Relaxed surfaces of ZnSnN2 (Pna21)

Miller indices refer to the conventional cell with roughly a = 5.8 Å, b = 6.7 Å, c = 5.4 Å. A slab's termination, or an adsorbate's site, needn't be the most stable one. Unless it was free, the lattice is the bulk crystal's, which may come from another functional.

A (120) slab (32 N, 16 Sn and 16 Zn atoms), relaxed in r2SCAN+rVV10:
64
Lattice="5.4165 0 0 0 13.3836 0 0 0 23.9465" pbc="T T F"
N 1.983 9.997 7.041
N 2.003 13.359 7.077
N 2.09 3.353 7.157
N 2.11 6.701 7.169
Sn 0.156 6.766 7.232
Sn 0.124 3.383 7.349
Zn 0.136 10.052 7.385
Zn 0.125 13.354 7.421
Zn 2.681 8.432 7.925
Sn 2.686 1.598 8.025
Zn 2.693 5.059 8.014
Sn 2.651 11.629 7.956
N 4.748 1.669 8.075
N 4.7 5.069 8.072
N 4.685 8.393 8.088
N 4.716 11.721 8.1
N 2.033 1.655 10.013
N 2.022 5.002 10
N 2.045 8.385 10.015
N 2.049 11.727 10.009
Zn 0.015 1.664 10.084
Zn 0.003 5.043 10.073
Sn 5.405 8.402 10.063
Sn 5.407 11.735 10.073
N 4.72 0.042 11.016
Sn 2.703 3.325 10.974
N 4.773 3.364 10.993
Sn 2.68 6.69 10.963
N 4.749 6.693 11.007
Zn 2.669 10.07 10.972
N 4.702 10.059 11.033
Zn 2.683 13.375 10.98
N 2.041 0.023 12.94
N 2.011 6.674 12.93
N 1.994 10.041 12.913
Sn 5.389 0.027 12.983
N 2.064 3.352 12.953
Sn 5.411 3.391 12.973
Zn 5.391 6.725 12.967
Zn 5.377 10.03 12.975
Zn 2.711 1.673 13.874
N 4.73 1.714 13.946
Zn 2.723 5.052 13.862
N 4.742 5.062 13.934
Sn 2.698 8.365 13.873
N 4.757 8.373 13.938
Sn 2.697 11.698 13.884
N 4.754 11.715 13.932
N 2.008 8.379 15.846
N 1.992 1.648 15.875
Zn 5.401 1.658 15.932
N 2.04 5.048 15.872
Sn 5.394 5.118 15.922
N 1.977 11.708 15.859
Sn 5.359 8.471 15.99
Zn 5.389 11.668 16.022
Zn 2.833 6.746 16.525
Sn 2.832 3.333 16.597
Zn 2.844 10.048 16.561
Sn 2.864 13.334 16.714
N 4.818 0.016 16.778
N 4.798 3.363 16.789
N 4.711 6.741 16.869
N 4.691 10.104 16.905

A (100) slab (16 N, 8 Sn and 8 Zn atoms), relaxed in r2SCAN+rVV10:
32
Lattice="5.4165 0 0 0 6.6794 0 0 0 23.9998" pbc="T T F"
N 4.717 0.788 7.077
N 4.775 4.202 7.193
Sn 2.798 4.19 7.258
Zn 2.869 0.831 7.435
Sn 5.371 2.418 8.012
Zn 5.386 5.909 7.999
N 2.023 2.502 8.081
N 1.984 5.858 8.098
N 4.742 2.528 10.033
Zn 2.722 2.516 10.091
Sn 2.707 5.837 10.069
N 4.763 5.828 10.057
N 2.049 0.854 11.019
Sn 5.394 0.851 11.02
N 2.018 4.159 11.025
Zn 5.4 4.164 10.992
Zn 2.692 0.825 13.008
N 4.727 0.819 12.975
Sn 2.686 4.19 12.98
N 4.757 4.194 12.98
N 2.055 2.489 13.943
Sn 5.415 2.497 13.93
Zn 0.014 5.855 13.908
N 2.034 5.867 13.966
N 4.693 2.519 15.902
N 4.731 5.842 15.919
Zn 2.677 2.569 16.001
Sn 2.663 5.757 15.988
Zn 0.161 4.17 16.565
Sn 0.09 0.851 16.741
N 2.067 0.863 16.807
N 2.008 4.128 16.923

A (010) slab (16 N, 8 Sn and 8 Zn atoms), relaxed in r2SCAN+rVV10:
32
Lattice="5.4165 0 0 0 5.7988 0 0 0 25.9731" pbc="T T F"
N 4.707 5.429 7.014
N 2.051 3.402 7.094
Sn 0.068 3.624 7.23
Zn 2.85 5.185 7.309
Zn 5.397 0.484 8.699
Sn 2.694 2.367 8.735
N 4.762 2.405 8.746
N 2.005 0.442 8.775
N 4.764 5.312 10.441
N 2.026 3.326 10.458
Zn 5.409 3.361 10.462
Sn 2.697 5.265 10.473
Sn 5.402 0.493 12.138
Zn 2.694 2.405 12.136
N 4.729 2.431 12.132
N 2.051 0.458 12.156
N 2.051 3.357 13.817
Sn 5.402 3.392 13.835
Zn 2.694 5.304 13.837
N 4.729 5.33 13.841
N 2.026 0.426 15.515
Zn 5.409 0.461 15.511
Sn 2.697 2.366 15.501
N 4.764 2.413 15.532
N 2.005 3.341 17.198
Sn 2.694 5.266 17.238
N 4.762 5.304 17.227
Zn 5.397 3.384 17.274
Sn 0.068 0.725 18.743
Zn 2.85 2.286 18.664
N 2.051 0.502 18.879
N 4.707 2.53 18.959

A (010) slab (24 N, 12 Sn and 12 Zn atoms), relaxed in r2SCAN+rVV10 with the first 24 atoms held:
48
Lattice="5.4165 0 0 0 5.7988 0 0 0 32.6525" pbc="T T F"
N 2.054 0.474 12.149
Sn 0.003 0.511 12.152
Zn 2.708 2.419 12.152
N 4.748 2.432 12.154
Sn 0.003 3.41 13.821
N 2.054 3.373 13.824
Zn 2.708 5.319 13.822
N 4.748 5.332 13.819
Zn 0 0.48 15.491
N 2.04 0.467 15.493
Sn 2.711 2.389 15.491
N 4.762 2.426 15.489
Zn 0 3.38 17.161
N 2.04 3.367 17.159
Sn 2.711 5.288 17.161
N 4.762 5.325 17.164
Sn 0.003 0.511 18.831
N 2.054 0.474 18.828
Zn 2.708 2.419 18.831
N 4.748 2.432 18.833
Sn 0.003 3.41 20.501
N 2.054 3.373 20.504
Zn 2.708 5.319 20.501
N 4.748 5.332 20.499
N 4.717 5.439 7.024
N 2.06 3.41 7.101
Sn 0.078 3.634 7.242
Zn 2.858 5.195 7.309
Zn 5.407 0.494 8.71
Sn 2.704 2.376 8.744
N 2.015 0.451 8.778
N 4.771 2.415 8.758
N 2.038 3.336 10.47
Zn 0.002 3.372 10.475
Sn 2.71 5.276 10.474
N 4.777 5.325 10.453
N 2.038 0.437 22.183
Zn 0.002 0.473 22.178
Sn 2.71 2.376 22.178
N 4.777 2.426 22.199
N 2.015 3.35 23.875
Zn 5.407 3.394 23.943
Sn 2.704 5.275 23.908
N 4.771 5.315 23.894
Zn 2.858 2.295 25.344
Sn 0.078 0.735 25.41
N 2.06 0.51 25.551
N 4.717 2.539 25.628

A (120) slab (48 N, 24 Sn and 24 Zn atoms), relaxed in r2SCAN+rVV10 with the first 32 atoms held:
96
Lattice="5.4165 0 0 0 13.3836 0 0 0 29.7346" pbc="T T F"
N 2.054 0.005 12.936
N 2.054 3.354 12.931
Zn 0 6.704 12.937
N 2.04 6.693 12.928
Zn 0 10.05 12.936
N 2.04 10.037 12.932
Sn 0.003 0.038 12.952
Sn 0.003 3.384 12.952
Zn 2.708 1.692 13.904
N 4.748 1.704 13.909
Zn 2.708 5.038 13.904
N 4.748 5.048 13.912
Sn 2.711 8.357 13.889
N 4.762 8.388 13.91
Sn 2.711 11.703 13.889
N 4.762 11.737 13.905
Zn 0 1.691 15.83
N 2.04 1.679 15.826
N 2.054 5.03 15.83
Sn 0.003 5.063 15.846
Sn 0.003 8.409 15.846
N 2.054 8.379 15.825
Zn 0 11.729 15.831
N 2.04 11.718 15.822
Sn 2.711 -0.001 16.783
N 4.762 0.03 16.804
Sn 2.711 3.345 16.783
N 4.762 3.378 16.799
Zn 2.708 6.717 16.798
N 4.748 6.729 16.803
Zn 2.708 10.063 16.798
N 4.748 10.073 16.806
N 1.998 9.993 7.025
N 2.1 3.352 7.149
N 2.015 13.356 7.066
N 2.119 6.701 7.161
Sn 0.166 6.765 7.218
Sn 0.134 3.382 7.342
Zn 0.151 10.048 7.368
Zn 0.136 13.353 7.404
Zn 2.692 8.431 7.918
Sn 2.663 11.625 7.943
Sn 2.694 1.595 8.016
Zn 2.703 5.059 8.009
N 4.757 1.665 8.059
N 4.71 5.069 8.059
N 4.698 8.392 8.077
N 4.73 11.718 8.081
N 2.041 1.651 10.001
N 2.032 5.008 9.991
Sn 0.008 8.401 10.048
N 2.063 8.387 10.006
N 2.065 11.722 9.997
Zn 0.022 1.664 10.068
Zn 0.013 5.042 10.062
Sn 0.008 11.734 10.051
N 4.73 0.035 10.999
Sn 2.703 3.325 10.966
N 4.774 3.362 10.977
Sn 2.693 6.691 10.962
N 4.763 6.696 10.998
Zn 2.684 10.069 10.976
N 4.722 10.06 11.021
Zn 2.692 13.372 10.978
N 2.022 3.348 18.735
N 2.014 6.706 18.714
N 2.055 10.07 18.737
N 2.066 0.021 18.758
Sn 5.411 0.058 18.769
Zn 5.4 3.394 18.756
Zn 5.392 6.698 18.758
Sn 5.401 10.075 18.772
Zn 2.73 1.719 19.667
N 4.749 1.732 19.733
Sn 2.716 5.032 19.684
N 4.774 5.045 19.738
Sn 2.716 8.365 19.686
N 4.772 8.38 19.729
Zn 2.721 11.725 19.673
N 4.74 11.759 19.744
N 2.049 1.718 21.676
Sn 5.403 1.788 21.719
N 2.022 5.049 21.654
N 1.99 8.375 21.657
N 2.001 11.697 21.675
Zn 5.411 11.707 21.726
Sn 5.372 5.142 21.791
Zn 5.401 8.336 21.816
Zn 2.844 3.414 22.331
Sn 2.842 0.001 22.392
Zn 2.859 6.718 22.367
Sn 2.874 10.002 22.517
N 4.808 0.031 22.586
N 4.827 10.066 22.573
N 4.724 3.41 22.669
N 4.707 6.774 22.71

A (100) slab (24 N, 12 Sn and 12 Zn atoms), relaxed in r2SCAN+rVV10 with the first 24 atoms held:
48
Lattice="5.4165 0 0 0 6.6794 0 0 0 29.7987" pbc="T T F"
N 2.054 0.832 11.024
Zn 0 4.175 11.03
N 2.04 4.177 11.017
Sn 0.003 0.835 11.061
Sn 2.711 4.175 12.939
Zn 2.708 0.835 12.969
N 4.748 0.837 12.982
N 4.762 4.172 12.976
N 2.054 2.507 13.923
Zn 0 5.845 13.93
N 2.04 5.842 13.917
Sn 0.003 2.505 13.96
Sn 2.711 5.844 15.838
Zn 2.708 2.505 15.869
N 4.748 2.503 15.882
N 4.762 5.847 15.875
N 2.054 0.832 16.823
Zn 0 4.175 16.829
N 2.04 4.177 16.816
Sn 0.003 0.835 16.86
Sn 2.711 4.175 18.738
Zn 2.708 0.835 18.768
N 4.748 0.837 18.781
N 4.762 4.172 18.775
N 4.742 0.791 7.085
N 4.798 4.194 7.215
Sn 2.821 4.179 7.265
Zn 2.892 0.829 7.428
Sn 5.391 2.41 8.045
Zn 5.407 5.908 8.007
N 2.045 2.495 8.095
N 2.006 5.855 8.089
Zn 2.745 2.508 10.1
N 4.768 2.517 10.065
Sn 2.737 5.84 10.053
N 4.789 5.828 10.067
Sn 0.029 2.501 19.746
N 2.081 2.489 19.732
Zn 0.037 5.848 19.699
N 2.06 5.857 19.734
N 4.714 2.515 21.71
N 4.753 5.835 21.703
Zn 2.699 2.569 21.792
Sn 2.683 5.749 21.754
Zn 0.184 4.169 22.371
Sn 0.113 0.84 22.534
N 2.089 0.854 22.584
N 2.034 4.13 22.714
